Relaxed surfaces of Ti5VC3 (C2/m)

Miller indices refer to the conventional cell with roughly a = 9.3 Å, b = 7.1 Å, c = 7.6 Å, beta = 114.2°. A slab's termination, or an adsorbate's site, needn't be the most stable one. Unless it was free, the lattice is the bulk crystal's, which may come from another functional.

A (010) slab with H added as an adsorbate (C18HTi30V6), relaxed in RPBE with the first 33 atoms held:
55
Lattice="7.6632 0 0 -3.7977 8.5677 0 0 0 24.7788" pbc="T T F"
Ti 0 0 6.197
Ti 6.373 2.902 6.244
Ti -2.507 5.666 6.244
C 7.018 1.428 7.53
C 3.229 1.5 7.483
Ti 1.293 2.31 7.523
C 1.933 4.284 7.485
Ti 2.573 6.258 7.523
C -3.153 7.14 7.53
C 0.636 7.068 7.483
Ti 5.095 0.537 7.559
V 3.814 3.454 7.636
C -1.899 4.284 7.609
V 0.052 5.113 7.636
Ti -1.23 8.031 7.559
Ti 0 0 9.011
Ti 6.382 2.828 9.03
Ti -2.517 5.74 9.03
Ti 3.216 1.44 9.682
Ti 1.933 4.284 9.68
Ti 0.65 7.128 9.682
C 0 0 11.139
C 3.832 0 11.139
V 5.749 0.815 11.139
Ti 0.662 1.988 11.139
C 6.369 2.801 11.139
C 2.566 2.855 11.139
Ti 4.467 3.737 11.139
Ti -0.601 4.831 11.139
C 1.3 5.713 11.139
C -2.503 5.767 11.139
Ti 3.203 6.579 11.139
V -1.884 7.753 11.139
Ti 3.217 1.443 12.598
Ti 1.933 4.284 12.599
Ti 0.649 7.125 12.598
Ti 0 0 13.268
Ti 6.391 2.816 13.256
Ti -2.525 5.752 13.256
V 3.806 3.452 14.597
C -1.899 4.284 14.637
V 0.06 5.116 14.597
Ti 5.098 0.535 14.709
Ti 1.292 2.306 14.738
Ti 2.574 6.261 14.738
Ti -1.232 8.033 14.708
C 7.017 1.432 14.777
C 3.235 1.501 14.797
C 1.933 4.284 14.792
C -3.152 7.135 14.778
C 0.63 7.066 14.797
Ti 0 0 16.076
Ti -1.32 2.982 16.081
Ti 5.186 5.585 16.081
H 5.762 4.283 17.387

A (010) slab with H added as an adsorbate (C18HTi30V6), relaxed in RPBE with the first 33 atoms held:
55
Lattice="7.6632 0 0 -3.7977 8.5677 0 0 0 24.7788" pbc="T T F"
Ti 0 0 6.197
Ti 6.373 2.902 6.244
Ti -2.507 5.666 6.244
C 7.018 1.428 7.53
C 3.229 1.5 7.483
Ti 1.293 2.31 7.523
C 1.933 4.284 7.485
Ti 2.573 6.258 7.523
C -3.153 7.14 7.53
C 0.636 7.068 7.483
Ti 5.095 0.537 7.559
V 3.814 3.454 7.636
C -1.899 4.284 7.609
V 0.052 5.113 7.636
Ti -1.23 8.031 7.559
Ti 0 0 9.011
Ti 6.382 2.828 9.03
Ti -2.517 5.74 9.03
Ti 3.216 1.44 9.682
Ti 1.933 4.284 9.68
Ti 0.65 7.128 9.682
C 0 0 11.139
C 3.832 0 11.139
V 5.749 0.815 11.139
Ti 0.662 1.988 11.139
C 6.369 2.801 11.139
C 2.566 2.855 11.139
Ti 4.467 3.737 11.139
Ti -0.601 4.831 11.139
C 1.3 5.713 11.139
C -2.503 5.767 11.139
Ti 3.203 6.579 11.139
V -1.884 7.753 11.139
Ti 3.221 1.446 12.599
Ti 1.931 4.282 12.6
Ti 0.654 7.128 12.596
Ti 6.383 2.853 13.245
Ti -2.518 5.735 13.259
Ti -3.782 8.551 13.262
V 3.797 3.457 14.648
V 0.049 5.12 14.625
Ti 5.096 0.535 14.719
C 7.001 1.419 14.652
C 5.764 4.268 14.707
Ti 2.57 6.248 14.744
Ti -1.226 8.026 14.692
C 3.238 1.504 14.81
C 1.926 4.279 14.796
C -3.162 7.146 14.795
C 0.643 7.069 14.798
Ti 1.283 2.298 14.86
Ti -1.189 2.858 16.036
Ti 5.138 5.646 16.041
Ti 0.034 0.105 16.074
H 0.495 1.973 16.773
